Relaxed structures from a DFT study of O on As's site at the extrinsic stacking fault on (111) in GaAs (F-43m)

They can include metastable forms, forms that only their symmetry keeps from distorting, and reference structures, such as a clean host or a free molecule. Many lattices were held, and may come from another functional. Learned potentials proposed many of the starting structures, and made any amorphous part.

A periodic cell with the fault and a point defect at one site (83 As, 84 Ga and 1 O atoms, charge +1), relaxed in r2SCAN:
168
Lattice="12.0318 -6.9465 0 0 13.8931 0 0 0 22.9622" pbc="T T T"
Ga 0.282 0.159 0
Ga 3.732 0.16 0
Ga 2.007 3.146 0
As 10.031 -3.476 2.429
As 0.039 0.021 2.44
As 3.974 0.021 2.439
As 8.014 0.006 2.427
As 12.03 -0.012 2.427
As 2.006 3.428 2.439
As 6.013 3.47 2.43
As 10.038 3.476 2.427
As 4.014 6.935 2.427
As 8.03 6.953 2.428
As 2.006 10.423 2.429
As 6.006 10.422 2.427
Ga 8.023 -4.624 3.246
Ga 6.005 -1.152 3.225
Ga 10.021 -1.163 3.246
Ga 8.022 2.322 3.246
Ga 2.006 5.774 3.225
Ga 6.023 5.784 3.246
Ga 10.039 5.795 3.225
Ga 0.008 9.258 3.246
Ga 4.005 9.257 3.246
Ga 12.028 -4.629 3.289
Ga 4.016 2.317 3.289
Ga 2.007 12.729 3.289
As 8.018 -4.628 5.699
As 12.028 -4.628 5.73
As 6.006 -1.151 5.686
As 10.023 -1.156 5.699
As 4.015 2.318 5.73
As 8.025 2.319 5.699
As 2.006 5.777 5.686
As 6.021 5.791 5.699
As 10.038 5.796 5.686
As 0.001 9.258 5.699
As 4.01 9.258 5.699
As 2.006 12.731 5.73
Ga 8.015 -2.311 6.517
Ga 12.03 -2.308 6.531
Ga 2.006 1.158 6.54
Ga 6.024 1.157 6.531
Ga 10.027 1.158 6.524
Ga 4.014 4.638 6.531
Ga 8.03 4.636 6.516
Ga 12.028 4.626 6.531
Ga 2.006 8.096 6.517
Ga 6.017 8.105 6.524
Ga 10.02 8.104 6.531
Ga 4.016 11.572 6.53
As 4.015 -2.317 8.998
As 8.02 -2.314 8.989
As 2.006 1.159 9.006
As 6.02 1.156 8.998
As 10.027 1.159 8.993
As 0 4.637 8.998
As 4.011 4.636 8.999
As 8.023 4.633 8.989
As 12.028 4.63 8.998
As 2.006 8.103 8.989
As 6.016 8.105 8.993
As 10.023 8.103 8.998
Ga 8.019 -4.629 9.812
Ga 12.028 -4.628 9.81
Ga 6.019 -1.159 9.817
Ga 10.024 -1.156 9.812
Ga 4.015 2.318 9.81
Ga 8.024 2.318 9.812
Ga 2.005 5.793 9.817
Ga 6.019 5.791 9.812
Ga 10.023 5.788 9.817
Ga 0 9.26 9.812
Ga 4.01 9.26 9.812
Ga 2.005 12.732 9.81
As 8.02 -4.631 12.269
As 12.029 -4.629 12.265
As 6.021 -1.16 12.271
As 10.027 -1.156 12.269
As 4.015 2.318 12.265
As 8.024 2.316 12.269
As 2.006 5.794 12.272
As 6.017 5.791 12.269
As 10.023 5.787 12.271
As 0 9.261 12.269
As 4.012 9.261 12.269
As 2.006 12.732 12.265
Ga 10.024 -3.471 13.086
Ga -0.001 -0.001 13.075
Ga 4.012 -0.001 13.075
Ga 8.024 0.001 13.093
Ga 12.03 0.001 13.093
Ga 2.006 3.475 13.075
Ga 6.019 3.475 13.086
Ga 10.027 3.471 13.093
Ga 4.013 6.948 13.093
Ga 8.02 6.948 13.093
Ga 2.006 10.416 13.085
Ga 6.016 10.418 13.093
As 4.019 -0.005 15.55
As 2.006 3.481 15.55
As 12.025 6.941 15.55
As 6.021 -3.478 15.568
As 10.018 -3.468 15.563
As 8.028 -0.003 15.568
As 6.027 3.478 15.563
As 10.023 3.469 15.568
As 8.017 6.944 15.568
As 0 6.951 15.568
As 4.013 6.951 15.568
As 2.006 10.408 15.562
Ga 12.03 -4.63 16.334
Ga 4.015 2.317 16.334
Ga 2.007 12.731 16.334
Ga 6.024 -1.163 16.378
Ga 10.035 -1.156 16.395
Ga 8.021 2.308 16.395
Ga 12.028 2.319 16.395
Ga 2.007 5.796 16.378
Ga 6.01 5.79 16.395
Ga 10.021 5.784 16.378
Ga 4.017 9.266 16.395
Ga 8.024 9.254 16.395
As 11.99 -4.608 18.82
As 6.026 -1.165 18.837
As 4.054 2.338 18.82
As 2.006 5.797 18.837
As 10.019 5.782 18.836
As 2.006 12.685 18.82
As 10.034 -1.161 18.856
As 8.018 2.308 18.856
As 6.01 5.785 18.857
As -0.001 9.266 18.856
As 4.014 9.266 18.856
As 8.027 9.255 18.856
Ga 2.006 1.156 19.219
Ga 4.036 -2.313 19.679
Ga 8.029 -2.321 19.67
Ga 6.025 1.133 19.679
Ga 10.028 1.156 19.68
Ga 0.017 4.648 19.68
Ga 3.996 4.648 19.679
Ga 8.017 4.626 19.669
Ga 12.009 4.634 19.679
Ga 2.007 8.109 19.67
Ga 6.017 8.102 19.68
Ga 10.02 8.079 19.679
As 10.159 -5.783 22.128
As 8.007 -2.309 22.121
As 3.939 -2.209 22.128
As 5.886 1.164 22.128
As 10.028 1.156 22.133
As 0.06 4.511 22.129
As 3.954 4.51 22.128
As 8.038 4.638 22.121
As 2.007 8.084 22.121
As 6.018 8.102 22.133
As 0.075 11.685 22.128
O 2.006 1.154 22.59
Ga 10.02 -3.471 22.935
Ga 5.972 -3.428 22.941
Ga 7.959 0.014 22.941
Ga 6.026 3.476 22.935
Ga 10.074 3.519 22.941
Ga 0.02 6.881 22.941
Ga 3.994 6.881 22.941
Ga 8.087 6.96 22.941
Ga 2.007 10.409 22.935

A periodic cell with the fault and a point defect at one site (83 As, 84 Ga and 1 O atoms, charge +1), relaxed in r2SCAN:
168
Lattice="12.0318 -6.9465 0 0 13.8931 0 0 0 22.9622" pbc="T T T"
Ga 11.656 6.731 0.129
As 3.933 0.046 2.316
As 2.004 3.385 2.316
As 10.004 -3.473 2.439
As 7.995 -0.002 2.428
As 12.017 -0.025 2.426
As 6 3.466 2.43
As 10.01 3.45 2.442
As 3.994 6.927 2.428
As 7.992 6.946 2.442
As 1.992 10.402 2.439
As 5.986 10.421 2.425
As 12.013 6.937 2.487
Ga 12.019 -4.61 3.243
Ga 5.957 -1.139 3.186
Ga 1.991 5.73 3.186
Ga 2.016 12.716 3.243
Ga 10.002 -1.158 3.258
Ga 3.992 2.307 3.257
Ga 7.995 2.307 3.263
Ga 12.021 2.293 3.257
Ga 5.994 5.773 3.263
Ga 9.972 5.759 3.275
Ga 3.996 9.243 3.258
Ga 7.995 9.267 3.257
As 12.027 -4.635 5.696
As 10.011 -1.159 5.708
As 5.979 -1.148 5.66
As 4.001 2.311 5.705
As 8.01 2.309 5.714
As 12.023 2.302 5.707
As 1.994 5.754 5.66
As 6.003 5.785 5.714
As 10.013 5.783 5.72
As 4.001 9.252 5.708
As 8.004 9.264 5.707
As 1.998 12.736 5.696
Ga 10.017 -5.784 6.526
Ga 7.992 -2.305 6.511
Ga 12.021 -2.32 6.527
Ga 1.999 1.156 6.532
Ga 6.003 1.151 6.531
Ga 10.016 1.154 6.543
Ga 3.997 4.625 6.531
Ga 8.004 4.623 6.543
Ga 12.03 4.622 6.526
Ga 1.998 8.076 6.511
Ga 6.006 8.1 6.543
Ga 4 11.573 6.526
As 10.024 -5.785 8.996
As 8.009 -2.308 8.987
As 12.028 -2.316 8.997
As 2.002 1.157 9.001
As 6.011 1.156 9
As 10.026 1.158 9.012
As 4.005 4.63 9
As 8.019 4.632 9.009
As 2.004 8.092 8.987
As 6.014 8.106 9.012
As 0 11.576 8.996
As 4.007 11.577 8.997
Ga 8.022 -4.621 9.821
Ga 12.029 -4.63 9.82
Ga 6.008 -1.156 9.826
Ga 10.02 -1.163 9.822
Ga 4.007 2.315 9.823
Ga 8.016 2.314 9.826
Ga 2.002 5.784 9.826
Ga 6.011 5.788 9.826
Ga 10.029 5.792 9.82
Ga 0.007 9.26 9.821
Ga 4.002 9.262 9.822
Ga 2.004 12.735 9.82
As 8.036 -4.619 12.28
As 6.018 -1.153 12.281
As 10.033 -1.162 12.282
As 2.011 -1.15 12.277
As 0.009 2.319 12.278
As 4.015 2.32 12.28
As 8.024 2.319 12.281
As 2.009 5.79 12.281
As 6.019 5.791 12.281
As 10.038 5.797 12.277
As 0.017 9.271 12.28
As 4.009 9.272 12.282
Ga 6.024 -3.47 13.097
Ga 10.047 -3.475 13.125
Ga 0.013 0.009 13.106
Ga 4.012 0.006 13.105
Ga 8.028 0.001 13.098
Ga 2.01 3.474 13.105
Ga 6.017 3.476 13.109
Ga 10.035 3.478 13.089
Ga 0.005 6.954 13.097
Ga 4.014 6.955 13.098
Ga 8.028 6.954 13.089
Ga 2.013 10.441 13.125
As 6.035 -3.465 15.57
As 10.073 -3.48 15.613
As 0.017 0.011 15.587
As 4.025 0.009 15.584
As 8.038 0.003 15.57
As 2.019 3.483 15.584
As 6.021 3.477 15.587
As 10.043 3.482 15.561
As 0.016 6.961 15.57
As 4.02 6.961 15.57
As 8.036 6.958 15.561
As 2.021 10.466 15.612
Ga 8.043 -4.622 16.388
Ga 6.034 -1.151 16.392
Ga 10.047 -1.15 16.388
Ga 4.01 2.316 16.407
Ga 8.04 2.323 16.378
Ga 2.019 5.803 16.392
Ga 6.031 5.804 16.378
Ga 10.037 5.796 16.377
Ga 0.017 9.278 16.388
Ga 4.027 9.278 16.388
Ga 2.021 -1.099 16.458
Ga 0.057 2.302 16.458
As 8.049 -4.616 18.847
As 6.027 -1.147 18.848
As 10.046 -1.145 18.845
As 8.057 2.329 18.834
As 2.019 5.794 18.849
As 6.043 5.816 18.834
As 10.035 5.795 18.836
As 0.025 9.28 18.847
As 4.03 9.274 18.845
As 4.043 2.336 18.881
As 2.03 -1.067 18.962
As 0.09 2.294 18.962
Ga 10.055 -5.788 19.64
Ga 6.059 1.178 19.646
Ga 4.048 4.661 19.646
Ga 0.014 11.604 19.64
Ga 4.019 -2.31 19.665
Ga 8.037 -2.298 19.655
Ga 10.053 1.169 19.661
Ga 0.007 4.637 19.665
Ga 8.032 4.639 19.655
Ga 2.027 8.111 19.655
Ga 6.038 8.124 19.66
Ga 2.132 1.232 19.962
O 2.403 1.389 21.961
As 9.977 -5.761 22.104
As 8.017 -2.318 22.113
As 3.948 -2.196 22.111
As 10.031 1.106 22.117
As 6 1.187 22.094
As 0.071 4.52 22.111
As 4.027 4.605 22.094
As 8.031 4.639 22.115
As 12.029 4.577 22.104
As 2 8.104 22.113
As 5.973 8.137 22.117
Ga 3.84 0.227 22.778
Ga 2.116 3.214 22.778
Ga 5.973 -3.411 22.941
Ga 7.991 -0.011 22.942
Ga 6.035 3.486 22.935
Ga 0.031 6.88 22.941
Ga 3.984 6.928 22.942
Ga 10.034 -3.451 22.957
Ga 9.999 3.423 22.955
Ga 7.963 6.951 22.955
Ga 2.028 10.417 22.957

A periodic cell with the fault and a point defect at one site (83 As, 84 Ga and 1 O atoms, charge +1), relaxed in r2SCAN:
168
Lattice="12.0318 -6.9465 0 0 13.8931 0 0 0 22.9622" pbc="T T T"
As 10.027 -3.474 2.434
As 0.061 0.038 2.358
As 3.958 0.03 2.389
As 8.017 0.009 2.434
As 12.028 -0.013 2.432
As 2.003 3.401 2.358
As 6.018 3.474 2.436
As 10.04 3.476 2.431
As 4.015 6.933 2.431
As 8.03 6.955 2.432
As 2.005 10.417 2.436
As 6.006 10.419 2.434
Ga 6.001 -1.149 3.21
Ga 2.006 5.754 3.198
Ga 10.056 5.806 3.198
Ga 8.022 -4.624 3.258
Ga 10.021 -1.162 3.258
Ga 0.001 2.315 3.262
Ga 4.01 2.323 3.261
Ga 8.025 2.325 3.257
Ga 6.025 5.787 3.257
Ga 0.006 9.254 3.257
Ga 4.004 9.254 3.257
Ga 1.998 12.732 3.261
As 8.016 -4.628 5.71
As 2.004 -1.156 5.71
As 10.021 -1.156 5.71
As 5.996 -1.147 5.678
As 0 2.315 5.71
As 4.008 2.315 5.709
As 8.026 2.32 5.709
As 2.005 5.762 5.67
As 6.021 5.791 5.709
As 10.049 5.802 5.67
As 0 9.256 5.709
As 4.009 9.255 5.709
Ga 10.026 -5.787 6.53
Ga 8.008 -2.308 6.52
Ga 12.03 -2.316 6.53
Ga 2.004 1.159 6.539
Ga 6.016 1.162 6.53
Ga 10.026 1.158 6.542
Ga 4.012 4.631 6.53
Ga 8.037 4.641 6.516
Ga 2.004 8.085 6.516
Ga 6.016 8.104 6.543
Ga 0 11.576 6.53
Ga 4.008 11.575 6.53
As 10.024 -5.788 9.001
As 8.012 -2.311 8.995
As 12.029 -2.315 9.001
As 2.004 1.158 9.008
As 6.015 1.159 9
As 10.025 1.159 9.014
As 4.009 4.632 9.001
As 8.028 4.637 8.993
As 12.03 4.631 9.001
As 2.003 8.094 8.993
As 6.014 8.105 9.014
As 4.008 11.577 9
Ga 8.021 -4.626 9.825
Ga 12.028 -4.63 9.823
Ga 6.009 -1.155 9.827
Ga 10.021 -1.162 9.825
Ga 4.01 2.317 9.823
Ga 8.017 2.322 9.825
Ga 2.003 5.784 9.828
Ga 6.018 5.784 9.825
Ga 10.028 5.791 9.828
Ga 0.004 9.261 9.825
Ga 4.002 9.261 9.825
Ga 2.003 12.734 9.823
As 8.024 -4.626 12.285
As 12.03 -4.63 12.282
As 2.003 -1.155 12.282
As 6.01 -1.155 12.283
As 10.024 -1.163 12.285
As 4.007 2.316 12.282
As 8.012 2.321 12.285
As 2.002 5.786 12.284
As 6.013 5.782 12.285
As 10.027 5.792 12.284
As 0.004 9.267 12.285
As 4.001 9.267 12.285
Ga 10.033 -3.478 13.124
Ga 0.001 0.003 13.107
Ga 4.003 0.004 13.107
Ga 8.019 0.002 13.099
Ga 12.028 0.002 13.101
Ga 2.002 3.469 13.107
Ga 6.002 3.468 13.127
Ga 10.023 3.474 13.1
Ga 4.008 6.948 13.1
Ga 8.017 6.947 13.1
Ga 2.002 10.433 13.126
Ga 6.013 10.42 13.099
As 12.028 -6.945 15.587
As 6.016 -3.472 15.573
As 10.047 -3.485 15.61
As 4.008 0.002 15.588
As 8.021 -0.001 15.573
As 2.002 3.476 15.587
As 5.987 3.461 15.614
As 10.019 3.475 15.574
As 8.015 6.944 15.574
As -0.001 6.952 15.574
As 4.005 6.953 15.574
As 2.002 10.451 15.613
Ga 6.018 -1.159 16.392
Ga 10.028 -1.156 16.393
Ga 2.002 -1.112 16.443
Ga 0.032 2.297 16.437
Ga 3.97 2.296 16.443
Ga 8.015 2.314 16.394
Ga 12.027 2.322 16.394
Ga 2.002 5.796 16.395
Ga 6.008 5.79 16.394
Ga 10.019 5.788 16.395
Ga 4.009 9.269 16.394
Ga 8.02 9.26 16.393
As 6.011 -1.155 18.849
As 10.021 -1.152 18.851
As 2 -1.107 18.944
As 0.029 2.299 18.935
As 3.963 2.295 18.944
As 8.018 2.318 18.852
As 12.027 2.316 18.852
As 2.002 5.787 18.852
As 6.013 5.793 18.852
As 10.026 5.792 18.851
As 4.006 9.263 18.852
As 8.014 9.264 18.851
Ga 10.016 -5.783 19.663
Ga 8.017 -2.313 19.66
Ga 12.021 -2.309 19.663
Ga 6.014 1.162 19.658
Ga 10.022 1.161 19.672
Ga 4.013 4.635 19.666
Ga 8.02 4.636 19.66
Ga 12.03 4.627 19.666
Ga 2.001 8.103 19.661
Ga 6.012 8.107 19.672
Ga 4.006 11.577 19.658
Ga 1.989 1.167 19.955
As 10.109 -5.772 22.112
As 3.959 -2.269 22.11
As 8.009 -2.309 22.117
O 1.954 1.188 22.105
As 5.949 1.179 22.11
As 10.032 1.162 22.127
As 3.971 4.541 22.114
As 0.026 4.551 22.112
As 8.032 4.637 22.117
As 2.005 8.092 22.118
As 6.015 8.097 22.127
As 0.057 11.657 22.114
Ga 0.222 0.145 22.841
Ga 1.991 3.208 22.841
Ga 10.016 -3.467 22.942
Ga 3.881 0.075 22.89
Ga 6.022 3.486 22.947
Ga 10.057 3.514 22.948
Ga 0.018 6.905 22.948
Ga 3.991 6.9 22.947
Ga 8.067 6.952 22.948
Ga 1.998 10.408 22.946
Ga 5.996 -3.449 22.95
Ga 7.99 0.005 22.95
